Relaxed structures from a DFT study of interstitial Pt in Ta2O5 (C2/c)

They can include metastable forms and reference structures, such as a clean host or a free molecule. Learned potentials proposed many of the starting structures, and made any amorphous part.

A periodic cell (O120PtTa48, charge +6, atomic moments summing to 1.8 μB), relaxed in r2SCAN:
169
Lattice="-12.8228 0 -0.0563 -3.7247 7.3006 -10.7666 -3.7247 -7.3006 -10.7666" pbc="T T T"
O -17.835 -0.381 -20.923
O -7.781 0.518 -20.221
Ta -18.787 0.966 -20.018
O -10.573 -0.38 -19.519
O -13.07 0.263 -19.045
O -16.023 -0.237 -18.779
O -12.084 -2.098 -18.18
O -18.53 0.375 -18.187
Ta -10.225 -1.248 -17.561
Ta -16.577 1.297 -17.649
O -14.831 1.982 -17.572
O -8.469 -0.497 -17.501
Ta -13.048 1.229 -17.479
Ta -6.721 -1.26 -17.368
O -17.681 -2.076 -16.883
O -11.258 0.322 -16.865
O -17.657 2.794 -16.919
O -13.793 -0.252 -16.383
O -7.417 -2.746 -16.323
O -7.334 2.16 -16.34
O -16.606 0.317 -16.071
O -10.22 2.684 -16.051
O -10.232 -2.181 -15.98
O -12.769 -2.768 -15.498
O -6.337 -0.351 -15.482
O -12.723 2.074 -15.522
Ta -17.281 -1.141 -15.005
Ta -10.988 -3.653 -14.89
Ta -10.887 1.194 -14.925
O -15.523 2.893 -14.868
Ta -17.279 3.611 -14.921
O -9.21 -4.425 -14.811
O -15.548 -1.935 -14.829
Ta -13.79 -1.175 -14.804
O -9.118 0.479 -14.825
Ta -13.747 3.61 -14.8
Ta -7.495 -3.701 -14.748
Ta -7.355 1.21 -14.743
O -5.49 -2.768 -14.171
O -11.928 -0.353 -14.162
O -5.507 2.084 -14.16
O -11.915 4.516 -14.197
O -14.491 -4.6 -13.749
O -14.428 0.293 -13.664
O -14.442 5.119 -13.705
O -8.017 -2.179 -13.631
O -8.008 2.708 -13.639
O -17.326 -0.268 -13.384
O -10.898 2.164 -13.355
O -17.308 4.595 -13.368
O -17.302 -5.156 -13.327
O -10.954 -2.711 -13.308
O -13.448 -2.075 -12.863
O -7.015 -4.51 -12.777
O -7.008 0.339 -12.792
O -13.404 2.792 -12.834
O -6.997 5.225 -12.785
Ta -5.318 -3.586 -12.461
Ta -11.569 -6.155 -12.273
Ta -11.549 3.692 -12.275
Ta -14.263 -3.66 -12.249
Ta -11.578 -1.152 -12.236
Ta -5.156 1.242 -12.21
O -16.213 1.956 -12.184
O -9.784 4.389 -12.158
Ta -5.149 6.099 -12.2
O -9.82 -5.372 -12.115
Ta -8.024 -1.185 -12.064
O -9.808 -0.5 -12.109
Ta -14.431 1.277 -12.096
Ta -8.01 3.664 -12.06
Ta -14.445 6.048 -12.13
Ta -8.071 -6.121 -11.992
O -16.22 -3.021 -12.027
O -12.671 -4.54 -11.513
O -6.169 -2.107 -11.47
O -12.595 0.371 -11.498
O -6.178 2.775 -11.464
O -12.593 5.215 -11.502
O -8.682 -2.706 -10.955
O -15.1 -0.235 -10.965
O -15.107 4.587 -10.979
O -15.166 -5.147 -10.906
O -8.69 2.163 -10.947
O -8.676 7.009 -10.912
O -11.608 -7.05 -10.668
O -11.782 -2.181 -10.68
O -11.553 2.743 -10.667
O -5.134 0.257 -10.636
O -5.178 5.15 -10.621
O -5.058 -4.473 -10.525
O -7.6 -5.193 -10.117
Pt -16.175 -3.677 -10.128
O -14.352 -2.822 -10.075
O -7.67 -0.354 -10.104
O -14.083 2.107 -10.134
O -7.679 4.511 -10.1
Ta -12.202 1.286 -9.58
Ta -5.905 -6.199 -9.486
O -10.475 -4.367 -9.459
Ta -12.222 -3.686 -9.529
Ta -5.912 -1.153 -9.517
O -10.472 0.488 -9.463
Ta -5.829 3.631 -9.519
Ta -12.228 6.024 -9.549
Ta -8.677 -3.638 -9.373
O -4.051 -1.959 -9.359
Ta -8.713 1.241 -9.356
O -4.06 2.928 -9.418
Ta -15.115 3.641 -9.393
O -10.474 5.31 -9.44
Ta -15.053 -0.943 -9.28
Ta -8.712 5.998 -9.33
O -13.323 -5.215 -8.817
O -6.842 -2.772 -8.796
O -13.268 -0.312 -8.803
O -6.864 2.089 -8.775
O -13.272 4.527 -8.803
O -3.026 -4.525 -8.297
O -9.36 -2.163 -8.289
O -9.39 2.713 -8.258
O -3.065 0.389 -8.213
O -2.942 5.171 -8.229
O -5.82 -5.138 -7.976
O -12.289 -2.694 -7.994
O -12.256 2.178 -7.968
O -5.829 -0.244 -7.94
O -5.85 4.582 -7.931
O -8.32 -4.524 -7.447
O -14.781 -2.043 -7.434
O -8.343 0.342 -7.425
O -14.777 2.798 -7.425
Ta -6.493 -3.645 -6.85
O -4.712 -2.92 -6.751
Ta -12.917 -1.191 -6.82
O -11.138 -0.5 -6.769
Ta -6.54 1.264 -6.82
Ta -12.936 3.662 -6.845
O -11.167 4.39 -6.753
Ta -9.37 -1.209 -6.702
O -4.76 1.986 -6.687
Ta -9.409 3.661 -6.667
Ta -3.001 1.319 -6.552
Ta -2.947 -3.559 -6.534
O -7.512 -2.1 -6.11
O -13.946 0.353 -6.103
O -7.56 2.784 -6.082
O -10.018 -2.724 -5.604
O -10.049 2.137 -5.584
O -3.625 -0.253 -5.526
O -12.914 -2.176 -5.278
O -6.523 0.263 -5.267
O -12.951 2.705 -5.263
O -9.015 -0.379 -4.762
O -2.608 -2.769 -4.719
O -2.642 2.105 -4.667
Ta -7.138 -1.271 -4.196
Ta -13.565 1.183 -4.171
O -5.38 -1.957 -4.063
O -11.82 0.455 -4.089
Ta -10.023 1.121 -4.046
Ta -3.623 -1.191 -3.934
O -1.789 -0.337 -3.372
O -8.254 2.076 -3.402
O -4.308 0.291 -2.843
O -7.178 -0.295 -2.598
O -9.716 0.336 -2.066
O -12.478 -0.497 -1.408
O -2.422 0.4 -0.681

A periodic cell (O50PtTa20, charge +6, net moment 2 μB), relaxed in HSE06:
71
Lattice="6.4114 -7.3006 0.0282 -7.7548 -2.4335 5.341 -5.068 -7.3006 -5.3974" pbc="T T T"
Ta -0.851 -13.504 -4.052
O -5.407 -6.746 -4.072
Ta -3.586 -10.861 -3.996
Ta -3.571 -6.399 -3.871
O -1.759 -10.076 -3.365
O -1.815 -14.964 -3.332
O 2.019 -11.799 -2.967
O -4.256 -9.397 -2.908
O -0.775 -12.419 -2.572
O -7.188 -10.04 -2.592
O -0.844 -7.503 -2.611
O -3.274 -11.816 -2.088
O 3.098 -9.355 -1.998
O -3.345 -6.925 -2.019
Ta -7.827 -8.596 -1.479
Ta -4.105 -13.377 -1.437
Ta -1.435 -10.924 -1.432
O -6.093 -7.839 -1.37
Ta -1.435 -6.013 -1.441
O 0.353 -10.262 -1.318
Ta -4.339 -8.573 -1.25
O 0.324 -5.338 -1.301
O -6.08 -12.799 -1.195
Ta 2.139 -10.793 -1.054
Ta 2.075 -6.047 -1.129
O -2.548 -14.295 -0.724
O -8.833 -11.871 -0.735
O -2.458 -9.382 -0.702
O 4.004 -6.888 -0.655
O -2.471 -4.475 -0.701
O -4.985 -5.162 -0.275
O -4.978 -10.044 -0.18
O 1.468 -2.736 -0.22
O -5.03 -14.881 -0.092
O 1.489 -7.57 -0.119
O -1.681 -11.934 0.106
O -7.862 -9.502 0.114
O -1.46 -6.983 0.121
O -1.426 -2.113 0.141
O -7.696 -14.198 0.219
O -10.364 -10.169 0.572
O -3.975 -7.651 0.641
Pt -6.037 -13.43 0.663
O -4.244 -12.572 0.691
O 2.565 -5.162 0.667
O -3.965 -2.769 0.663
Ta -8.529 -10.955 1.216
Ta -2.085 -8.459 1.184
Ta -8.573 -6.108 1.242
Ta -1.968 -3.619 1.189
O -0.358 -9.261 1.291
O -6.838 -6.825 1.26
Ta -5.082 -6.141 1.259
O -6.719 -11.714 1.396
O -0.271 -4.364 1.38
Ta -4.914 -10.685 1.548
Ta 1.368 -8.556 1.463
O -3.087 -5.2 1.909
O -3.139 -10.04 2
O -9.714 -7.608 1.981
O 0.7 -7.008 2.448
O -5.599 -4.639 2.412
O -5.737 -9.341 2.524
O -2.096 -7.587 2.821
O -8.589 -5.107 2.761
O -4.615 -6.942 3.314
O -4.647 -2.106 3.306
Ta -2.947 -6.018 3.6
Ta -2.728 -10.879 3.936
O -0.962 -10.256 3.994
Ta -5.625 -3.707 3.98

A periodic cell (O50PtTa20, charge +5, net moment 1 μB), relaxed in HSE06:
71
Lattice="6.4114 -7.3006 0.0282 -7.7548 -2.4335 5.341 -5.068 -7.3006 -5.3974" pbc="T T T"
Ta -0.816 -13.485 -4.056
O -5.386 -6.757 -4.081
Ta -3.588 -10.873 -3.994
Ta -3.571 -6.331 -3.828
O -1.783 -14.969 -3.356
O -1.748 -10.073 -3.368
O 2.051 -11.827 -2.928
O -4.242 -9.41 -2.887
O -0.777 -12.427 -2.563
O -7.181 -10.037 -2.606
O -0.792 -7.537 -2.581
O -3.269 -11.817 -2.092
O 3.122 -9.341 -1.991
O -3.306 -6.934 -2.007
Ta -4.09 -13.391 -1.459
Ta -7.812 -8.592 -1.485
Ta -1.412 -10.919 -1.43
O -6.071 -7.842 -1.371
Ta -1.384 -6.02 -1.444
O 0.361 -10.257 -1.303
O 0.365 -5.33 -1.297
O -6.057 -12.795 -1.239
Ta 2.148 -10.885 -1.205
Ta -4.313 -8.573 -1.24
Ta 2.116 -6.053 -1.136
O -2.522 -14.297 -0.731
O -8.822 -11.861 -0.732
O -2.441 -9.379 -0.693
O 4.022 -6.889 -0.659
O -2.437 -4.496 -0.723
O -4.954 -5.163 -0.251
O -4.96 -10.047 -0.177
O 1.485 -2.713 -0.201
O -5.01 -14.871 -0.102
O 1.509 -7.572 -0.132
O -1.652 -11.934 0.097
O -7.842 -9.502 0.107
O -1.426 -6.988 0.126
O -1.404 -2.117 0.136
O -7.685 -14.207 0.212
Pt -6.015 -13.426 0.631
O -10.35 -10.125 0.603
O -3.953 -7.647 0.65
O -3.936 -2.795 0.613
O -4.205 -12.582 0.707
O 2.574 -5.159 0.669
Ta -8.531 -10.946 1.222
Ta -2.055 -8.458 1.19
Ta -8.556 -6.118 1.241
Ta -2.003 -3.62 1.172
O -0.327 -9.255 1.292
O -6.802 -6.806 1.263
Ta -5.043 -6.126 1.288
O -6.703 -11.719 1.379
Ta 1.434 -8.61 1.413
O -0.279 -4.35 1.362
Ta -4.89 -10.703 1.546
O -3.076 -5.206 1.928
O -3.118 -10.043 1.991
O -9.593 -7.66 1.968
O 0.759 -7.034 2.439
O -5.586 -4.63 2.443
O -5.709 -9.344 2.518
O -2.082 -7.585 2.824
O -8.57 -5.115 2.76
O -4.592 -6.944 3.329
O -4.621 -2.104 3.302
Ta -2.919 -6.021 3.638
Ta -2.725 -10.891 3.933
O -0.957 -10.25 3.988
Ta -5.615 -3.679 4.002

A periodic cell (O50PtTa20, charge +4), relaxed in HSE06:
71
Lattice="6.4114 -7.3006 0.0282 -7.7548 -2.4335 5.341 -5.068 -7.3006 -5.3974" pbc="T T T"
Ta -0.787 -13.434 -4.091
O -5.387 -6.775 -4.052
Ta -3.597 -10.887 -3.998
Ta -3.581 -6.29 -3.873
O -1.774 -14.944 -3.377
O -1.763 -10.068 -3.376
O 2.068 -11.822 -2.916
O -4.257 -9.429 -2.876
O -0.777 -12.422 -2.563
O -7.178 -10.028 -2.609
O -0.794 -7.538 -2.596
O -3.27 -11.823 -2.082
O 3.119 -9.354 -1.991
O -3.3 -6.933 -2.028
Ta -7.806 -8.572 -1.499
Ta -1.4 -6.034 -1.454
Ta -4.091 -13.404 -1.441
Ta -1.416 -10.925 -1.436
O -6.063 -7.835 -1.37
O 0.36 -10.26 -1.308
Ta -4.299 -8.55 -1.257
O 0.354 -5.342 -1.312
O -6.046 -12.777 -1.236
Ta 2.146 -10.886 -1.2
Ta 2.104 -6.059 -1.149
O -8.847 -11.826 -0.752
O -2.493 -14.284 -0.736
O -2.445 -9.382 -0.705
O 4.002 -6.914 -0.665
O -2.446 -4.512 -0.716
O -4.956 -10.03 -0.174
O -4.943 -5.163 -0.236
O 1.478 -2.707 -0.192
O -4.995 -14.89 -0.133
O 1.493 -7.583 -0.146
O -1.621 -11.925 0.102
O -7.855 -9.485 0.091
O -1.429 -7.007 0.108
O -1.425 -2.155 0.134
O -7.742 -14.223 0.173
Pt -5.979 -13.399 0.647
O -10.365 -10.115 0.603
O -3.943 -7.646 0.648
O -3.94 -2.798 0.623
O -4.149 -12.565 0.703
O 2.533 -5.172 0.666
Ta -8.544 -10.948 1.203
Ta -2.056 -8.478 1.196
Ta -8.526 -6.119 1.244
Ta -2.031 -3.67 1.203
O -0.315 -9.245 1.301
O -6.766 -6.792 1.282
Ta -4.993 -6.113 1.317
O -6.727 -11.688 1.374
Ta 1.451 -8.592 1.413
O -0.289 -4.361 1.364
Ta -4.896 -10.726 1.523
O -3.119 -10.05 1.989
O -9.577 -7.649 1.959
O -3.091 -5.216 1.975
O 0.763 -7.027 2.442
O -5.604 -4.616 2.448
O -5.693 -9.356 2.515
O -2.088 -7.567 2.793
O -8.56 -5.12 2.764
O -4.599 -6.951 3.348
O -4.623 -2.091 3.302
Ta -2.906 -6.079 3.771
Ta -2.741 -10.912 3.951
O -0.974 -10.255 4.003
Ta -5.618 -3.665 4.001

A periodic cell (O50PtTa20, charge +3, net moment 1 μB), relaxed in HSE06:
71
Lattice="6.4114 -7.3006 0.0282 -7.7548 -2.4335 5.341 -5.068 -7.3006 -5.3974" pbc="T T T"
Ta -0.8 -13.437 -4.111
O -5.396 -6.764 -4.061
Ta -3.592 -10.919 -4.007
Ta -3.6 -6.249 -3.875
O -1.79 -14.955 -3.379
O -1.767 -10.069 -3.399
O 2.069 -11.831 -2.88
O -4.256 -9.45 -2.867
O -0.773 -12.41 -2.597
O -7.182 -10.03 -2.598
O -0.815 -7.533 -2.594
O -3.253 -11.82 -2.064
O 3.153 -9.386 -2.005
O -3.303 -6.935 -2.031
Ta -7.816 -8.56 -1.494
Ta -4.109 -13.376 -1.383
Ta -1.4 -10.929 -1.437
O -6.064 -7.841 -1.385
Ta -1.406 -6.028 -1.447
O 0.368 -10.233 -1.33
Ta -4.298 -8.548 -1.27
O 0.354 -5.355 -1.339
O -6.057 -12.746 -1.228
Ta 2.136 -10.883 -1.182
Ta 2.113 -6.068 -1.206
O -8.854 -11.817 -0.754
O -2.479 -14.28 -0.735
O -2.447 -9.397 -0.706
O 3.966 -6.961 -0.672
O -2.443 -4.509 -0.705
O -4.964 -10.03 -0.172
O -4.934 -5.157 -0.232
O 1.478 -2.707 -0.183
O -4.996 -14.857 -0.11
O 1.467 -7.581 -0.147
O -7.922 -14.341 0.055
O -1.462 -11.929 0.091
O -7.866 -9.475 0.091
O -1.435 -7.014 0.1
O -1.428 -2.165 0.14
O -10.379 -10.095 0.609
O -3.941 -7.653 0.639
O -3.944 -2.786 0.634
Pt -6.022 -13.368 0.71
O -3.901 -12.468 0.652
O 2.469 -5.213 0.678
Ta -8.562 -10.938 1.205
Ta -2.07 -8.489 1.205
Ta -8.516 -6.099 1.243
Ta -2.044 -3.678 1.225
O -0.323 -9.233 1.315
O -6.747 -6.806 1.269
Ta -4.989 -6.12 1.328
O -6.744 -11.635 1.408
Ta 1.441 -8.556 1.413
O -0.298 -4.364 1.372
Ta -4.874 -10.815 1.48
O -3.115 -10.046 1.997
O -9.575 -7.63 1.958
O -3.111 -5.214 1.967
O -5.65 -9.411 2.516
O 0.771 -7.024 2.497
O -5.618 -4.613 2.452
O -2.085 -7.543 2.778
O -8.512 -5.122 2.777
O -4.616 -6.954 3.314
O -4.627 -2.094 3.315
Ta -2.884 -6.076 3.814
Ta -2.746 -10.931 3.955
O -0.98 -10.249 4.012
Ta -5.627 -3.66 4.002

A periodic cell (O50PtTa20, charge +2), relaxed in HSE06:
71
Lattice="6.4114 -7.3006 0.0282 -7.7548 -2.4335 5.341 -5.068 -7.3006 -5.3974" pbc="T T T"
Ta -0.831 -13.45 -4.122
O -5.416 -6.761 -4.054
Ta -3.604 -10.954 -3.997
Ta -3.626 -6.217 -3.849
O -1.813 -14.966 -3.365
O -1.79 -10.075 -3.409
O 2.029 -11.803 -2.853
O -4.269 -9.474 -2.842
O -0.779 -12.399 -2.625
O -7.202 -10.032 -2.582
O -0.872 -7.534 -2.58
O -3.251 -11.823 -2.042
O 3.172 -9.429 -2.008
O -3.343 -6.927 -2.019
Ta -7.842 -8.558 -1.478
Ta -1.397 -10.95 -1.416
O -6.077 -7.858 -1.377
Ta -1.426 -6.03 -1.425
Ta -4.144 -13.347 -1.297
O 0.364 -10.205 -1.331
Ta -4.314 -8.572 -1.252
O 0.341 -5.385 -1.349
O -6.099 -12.696 -1.197
Ta 2.113 -6.105 -1.249
Ta 2.112 -10.883 -1.141
O -2.487 -14.293 -0.717
O -8.89 -11.83 -0.733
O -2.456 -9.425 -0.686
O 3.914 -7.03 -0.665
O -2.45 -4.51 -0.683
O -4.977 -10.057 -0.158
O -4.925 -5.16 -0.219
O 1.453 -2.71 -0.159
O 1.419 -7.576 -0.122
O -5.031 -14.772 -0.035
O -8.037 -14.473 -0.047
O -1.286 -11.957 0.077
O -7.895 -9.478 0.1
O -1.461 -7.038 0.104
O -1.438 -2.179 0.151
O -3.656 -12.384 0.602
O -10.42 -10.065 0.615
O -3.957 -7.67 0.646
O 2.414 -5.241 0.695
O -3.967 -2.767 0.656
Pt -6.088 -13.27 0.767
Ta -8.624 -10.929 1.217
Ta -2.103 -8.521 1.227
Ta -2.071 -3.685 1.245
O -0.342 -9.229 1.348
O -6.725 -6.838 1.261
Ta -8.502 -6.095 1.251
Ta -4.873 -10.949 1.447
Ta 1.416 -8.526 1.444
Ta -4.989 -6.132 1.35
O -0.323 -4.371 1.389
O -6.801 -11.564 1.463
O -3.122 -10.068 2.013
O -9.585 -7.61 1.983
O -3.13 -5.214 1.979
O -5.624 -9.481 2.529
O -5.641 -4.618 2.465
O 0.765 -7.026 2.582
O -2.094 -7.528 2.769
O -8.47 -5.141 2.801
O -4.651 -6.967 3.293
O -4.645 -2.109 3.336
Ta -2.888 -6.09 3.847
Ta -2.761 -10.956 3.954
O -1.001 -10.245 4.025
Ta -5.65 -3.667 4.015

A periodic cell (O50PtTa20, charge +1, net moment 1 μB), relaxed in HSE06:
71
Lattice="6.4114 -7.3006 0.0282 -7.7548 -2.4335 5.341 -5.068 -7.3006 -5.3974" pbc="T T T"
Ta -0.783 -13.507 -4.108
Ta -3.614 -10.968 -3.974
O -5.39 -6.808 -4.017
Ta -3.603 -6.148 -3.948
O -1.787 -14.987 -3.37
O -1.821 -10.074 -3.368
O 2.12 -11.892 -2.809
O -4.29 -9.49 -2.837
O -0.767 -12.407 -2.632
O -7.199 -10.032 -2.592
O -0.868 -7.564 -2.58
O -3.266 -11.856 -2.023
O 3.18 -9.41 -1.978
O -3.31 -6.95 -2.02
Ta -7.852 -8.548 -1.47
Ta -1.418 -6.066 -1.467
Ta -1.443 -10.95 -1.436
O -6.085 -7.848 -1.381
O 0.349 -5.392 -1.359
Ta -4.244 -13.401 -1.284
O -6.074 -12.71 -1.313
O 0.348 -10.284 -1.34
Ta -4.296 -8.507 -1.295
Ta 2.142 -10.932 -1.217
Ta 2.13 -6.075 -1.221
O -8.943 -11.808 -0.79
O -2.456 -14.293 -0.703
O -2.449 -9.404 -0.703
O -2.445 -4.528 -0.689
O 3.934 -7.033 -0.637
O -4.939 -10.018 -0.166
O -4.941 -5.149 -0.163
O -4.936 -14.873 -0.12
O -7.813 -14.601 -0.094
O 1.441 -7.572 -0.123
O 1.44 -2.709 -0.131
O -1.431 -11.934 0.101
O -7.854 -9.52 0.08
O -1.431 -7.029 0.101
O -1.408 -2.181 0.161
O -10.366 -10.093 0.628
O -3.952 -7.652 0.648
O -3.899 -12.5 0.656
O 2.501 -5.206 0.692
O -3.943 -2.78 0.655
Pt -6.925 -13.097 0.862
Ta -8.562 -10.969 1.191
Ta -2.085 -8.489 1.204
Ta -8.524 -6.103 1.224
Ta -2.08 -3.679 1.235
O -0.333 -9.24 1.325
O -6.752 -6.821 1.279
Ta -4.792 -10.88 1.431
Ta 1.428 -8.559 1.424
Ta -4.997 -6.126 1.377
O -0.325 -4.384 1.365
O -6.658 -11.313 1.667
O -3.068 -10.065 2.01
O -9.547 -7.638 1.966
O -3.132 -5.212 1.986
O -5.487 -9.357 2.532
O -5.663 -4.619 2.491
O 0.791 -7.053 2.559
O -2.099 -7.51 2.736
O -8.504 -5.14 2.778
O -4.64 -2.109 3.333
O -4.626 -6.928 3.351
Ta -2.863 -6.04 3.831
Ta -2.767 -10.969 3.963
O -1.018 -10.235 4.037
Ta -5.662 -3.652 4.041

A periodic cell (O50PtTa20), relaxed in HSE06:
71
Lattice="6.4114 -7.3006 0.0282 -7.7548 -2.4335 5.341 -5.068 -7.3006 -5.3974" pbc="T T T"
Ta -0.778 -13.491 -4.098
Ta -3.615 -10.959 -3.978
O -5.387 -6.798 -4.019
Ta -3.597 -6.138 -3.959
O -1.758 -15 -3.386
O -1.882 -10.056 -3.339
O 2.13 -11.91 -2.797
O -4.337 -9.501 -2.828
O -0.801 -12.446 -2.586
O -7.187 -10.035 -2.6
O -0.899 -7.573 -2.58
O -3.272 -11.852 -2.028
O 3.173 -9.422 -1.977
O -3.328 -6.964 -2.022
O -5.996 -12.695 -1.644
Ta -7.853 -8.548 -1.471
Ta -1.405 -6.102 -1.47
Ta -1.448 -10.949 -1.435
O -6.086 -7.854 -1.365
O 0.359 -5.414 -1.366
Ta -4.271 -13.381 -1.305
O 0.348 -10.307 -1.308
Ta -4.296 -8.517 -1.29
Ta 2.146 -10.96 -1.203
Ta 2.166 -6.044 -1.239
O -8.958 -11.793 -0.806
O -2.435 -14.311 -0.698
O -2.466 -9.413 -0.692
O -2.444 -4.543 -0.693
O 3.959 -7.004 -0.64
O -4.964 -10.035 -0.158
O -4.962 -14.847 -0.125
O 1.471 -7.566 -0.138
O -4.928 -5.165 -0.14
O 1.441 -2.695 -0.133
O -7.794 -14.534 -0.028
O -1.435 -11.933 0.105
O -7.851 -9.537 0.073
O -1.446 -7.039 0.114
O -1.426 -2.179 0.145
O -3.895 -12.517 0.629
O -10.381 -10.085 0.61
O -3.955 -7.665 0.66
O 2.506 -5.197 0.698
O -3.936 -2.789 0.654
Pt -6.966 -13.02 0.968
Ta -8.562 -10.998 1.166
Ta -2.104 -8.497 1.239
Ta -8.518 -6.113 1.211
Ta -2.083 -3.694 1.234
O -0.334 -9.226 1.323
O -6.74 -6.814 1.302
O -0.319 -4.372 1.29
Ta -4.833 -10.923 1.424
Ta 1.433 -8.551 1.404
Ta -4.973 -6.131 1.418
O -6.686 -11.26 1.773
O -3.081 -10.095 1.992
O -9.546 -7.644 1.961
O -3.134 -5.204 1.997
O -5.447 -9.34 2.528
O -5.678 -4.609 2.486
O 0.849 -7.081 2.552
O -2.137 -7.545 2.78
O -8.513 -5.149 2.769
O -4.632 -2.117 3.325
O -4.6 -6.9 3.373
Ta -2.762 -5.984 3.902
Ta -2.781 -10.972 3.95
O -1.031 -10.234 4.021
Ta -5.669 -3.64 4.032

A periodic cell (O50PtTa20, charge +6, net moment 2 μB), relaxed in DD-RSH-CAM:
71
Lattice="6.4114 -7.3006 0.0282 -7.7548 -2.4335 5.341 -5.068 -7.3006 -5.3974" pbc="T T T"
O -5.405 -6.707 -4.061
Ta -0.858 -13.525 -4.044
Ta -3.576 -10.868 -3.983
Ta -3.563 -6.389 -3.899
O -1.756 -10.076 -3.356
O -1.82 -14.968 -3.312
O 2.038 -11.782 -2.948
O -4.24 -9.419 -2.889
O -0.785 -12.413 -2.593
O -7.201 -10.037 -2.61
O -0.859 -7.497 -2.626
O -3.271 -11.833 -2.09
O 3.092 -9.361 -2.001
O -3.35 -6.928 -2.045
Ta -7.835 -8.611 -1.481
Ta -1.446 -6.019 -1.453
Ta -4.103 -13.386 -1.419
Ta -1.442 -10.937 -1.436
O -6.097 -7.876 -1.374
O 0.352 -10.298 -1.317
Ta -4.333 -8.569 -1.255
O 0.32 -5.376 -1.302
O -6.081 -12.811 -1.194
Ta 2.082 -6.045 -1.122
Ta 2.14 -10.779 -1.024
O -2.545 -14.308 -0.718
O -8.827 -11.894 -0.722
O -2.459 -9.395 -0.696
O -2.476 -4.473 -0.697
O 4.01 -6.895 -0.639
O -4.971 -5.147 -0.25
O -4.964 -10.021 -0.158
O 1.486 -2.738 -0.198
O -5.021 -14.869 -0.089
O 1.509 -7.554 -0.09
O -1.692 -11.947 0.09
O -7.882 -9.518 0.101
O -1.487 -6.994 0.096
O -1.44 -2.114 0.121
O -7.701 -14.224 0.205
O -10.37 -10.168 0.564
O -3.979 -7.641 0.626
Pt -6.023 -13.399 0.661
O -4.231 -12.559 0.686
O 2.579 -5.161 0.666
O -3.968 -2.751 0.669
Ta -8.533 -10.958 1.218
Ta -2.098 -8.458 1.173
Ta -8.58 -6.104 1.236
Ta -1.961 -3.606 1.177
O -0.364 -9.226 1.29
O -6.841 -6.8 1.257
Ta -5.085 -6.141 1.263
O -6.724 -11.68 1.386
O -0.269 -4.338 1.371
Ta -4.92 -10.685 1.549
Ta 1.362 -8.543 1.477
O -3.081 -5.186 1.901
O -3.147 -10.028 2.01
O -9.718 -7.603 1.982
O -5.58 -4.656 2.434
O -5.712 -9.347 2.548
O 0.709 -7.013 2.472
O -8.607 -5.099 2.742
O -2.107 -7.569 2.796
O -4.602 -6.941 3.307
O -4.655 -2.121 3.303
Ta -2.939 -6.001 3.574
Ta -2.735 -10.88 3.922
O -0.962 -10.294 3.992
Ta -5.624 -3.722 3.991

A periodic cell (O50PtTa20, charge +5, net moment 1 μB), relaxed in DD-RSH-CAM:
71
Lattice="6.4114 -7.3006 0.0282 -7.7548 -2.4335 5.341 -5.068 -7.3006 -5.3974" pbc="T T T"
O -5.395 -6.728 -4.07
Ta -0.832 -13.52 -4.04
Ta -3.586 -10.883 -3.975
Ta -3.576 -6.306 -3.849
O -1.751 -10.076 -3.357
O -1.788 -14.985 -3.336
O 2.078 -11.811 -2.918
O -4.227 -9.432 -2.866
O -0.793 -12.427 -2.582
O -7.197 -10.038 -2.628
O -0.806 -7.534 -2.589
O -3.274 -11.843 -2.093
O 3.118 -9.338 -1.996
O -3.31 -6.933 -2.03
Ta -7.818 -8.614 -1.484
Ta -1.39 -6.023 -1.457
Ta -4.091 -13.418 -1.441
Ta -1.422 -10.935 -1.436
O -6.078 -7.882 -1.377
O 0.353 -10.295 -1.301
O 0.365 -5.365 -1.294
O -6.06 -12.811 -1.222
Ta 2.146 -10.885 -1.208
Ta -4.308 -8.564 -1.244
Ta 2.124 -6.045 -1.125
O -2.512 -14.313 -0.73
O -8.813 -11.889 -0.717
O -2.444 -9.39 -0.687
O -2.438 -4.495 -0.723
O 4.031 -6.888 -0.643
O -4.945 -10.02 -0.154
O -4.941 -5.15 -0.232
O 1.502 -2.714 -0.172
O -4.988 -14.86 -0.092
O 1.534 -7.552 -0.103
O -1.665 -11.948 0.082
O -7.861 -9.523 0.096
O -1.451 -6.996 0.102
O -1.414 -2.104 0.112
O -7.679 -14.221 0.218
O -10.356 -10.118 0.599
O -3.955 -7.633 0.637
O -3.939 -2.782 0.599
Pt -5.997 -13.393 0.661
O -4.197 -12.562 0.701
O 2.591 -5.158 0.668
Ta -1.997 -3.593 1.144
Ta -8.54 -10.949 1.228
Ta -2.065 -8.453 1.178
Ta -8.56 -6.115 1.234
O -0.336 -9.228 1.285
O -6.807 -6.785 1.26
Ta -5.052 -6.126 1.287
O -0.285 -4.319 1.345
O -6.713 -11.674 1.385
Ta 1.426 -8.615 1.417
Ta -4.903 -10.698 1.55
O -3.07 -5.19 1.909
O -3.127 -10.025 2.001
O -9.586 -7.654 1.973
O -5.682 -9.34 2.543
O 0.771 -7.055 2.461
O -5.564 -4.65 2.469
O -8.585 -5.102 2.739
O -2.09 -7.565 2.802
O -4.57 -6.939 3.324
O -4.626 -2.128 3.294
Ta -2.905 -5.988 3.592
Ta -2.731 -10.885 3.911
O -0.955 -10.286 3.979
Ta -5.615 -3.695 4.019
